Relaxed structures from a DFT study of a free-standing 1.71 nm thick (001) film of TaP (I41md); 12 atomic layers, unlike faces with the top one Ta-terminated

They can include metastable forms, forms that only their symmetry keeps from distorting, and reference structures, such as a clean host or a free molecule. Many lattices were held, and may come from another functional.

A bulk crystal (TaP), relaxed in r2SCAN with the lattice free:
{"group": "I4_1md", "cell": {"a": 3.325, "c": 11.396}, "sites": [["P", "4a", 0, 0, 0.3336], ["Ta", "4a", 0, 0, 0.7504]]}

A bulk crystal (TaP), relaxed in PBEsol with the lattice free:
{"group": "I4_1md", "cell": {"a": 3.312, "c": 11.274}, "sites": [["P", "4a", 0, 0, 0.3333], ["Ta", "4a", 0, 0, 0.7507]]}

A bulk crystal (TaP), relaxed in RPBE with the lattice free:
{"group": "I4_1md", "cell": {"a": 3.351, "c": 11.468}, "sites": [["P", "4a", 0, 0, 0.3335], ["Ta", "4a", 0, 0, 0.7504]]}

A film (6 P and 6 Ta atoms), relaxed in PBEsol:
12
Lattice="3.3248 0 0 0 3.3248 0 0 0 30.2" pbc="T T F"
P 0 1.662 7.598
Ta 1.662 0 8.526
P 1.662 1.662 10.418
Ta 0 0 11.361
P 1.662 0 13.241
Ta 0 1.662 14.175
P 0 0 16.054
Ta 1.662 1.662 16.984
P 0 1.662 18.86
Ta 1.662 0 19.792
P 1.662 1.662 21.694
Ta 0 0 22.497

A film (6 P and 6 Ta atoms), relaxed in r2SCAN:
12
Lattice="3.3248 0 0 0 3.3248 0 0 0 30.2" pbc="T T F"
P 0 1.662 7.472
Ta 1.662 0 8.434
P 1.662 1.662 10.346
Ta 0 0 11.313
P 1.662 0 13.214
Ta 0 1.662 14.172
P 0 0 16.07
Ta 1.662 1.662 17.023
P 0 1.662 18.913
Ta 1.662 0 19.868
P 1.662 1.662 21.787
Ta 0 0 22.587

A film (6 P and 6 Ta atoms, net moment 1.3 μB), relaxed in r2SCAN:
12
Lattice="3.3248 0 0 0 3.3248 0 0 0 30.2" pbc="T T F"
P 0 1.662 7.473
Ta 1.662 0 8.435
P 1.662 1.662 10.346
Ta 0 0 11.313
P 1.662 0 13.213
Ta 0 1.662 14.169
P 0 0 16.067
Ta 1.662 1.662 17.02
P 0 1.662 18.915
Ta 1.662 0 19.872
P 1.662 1.662 21.806
Ta 0 0 22.571
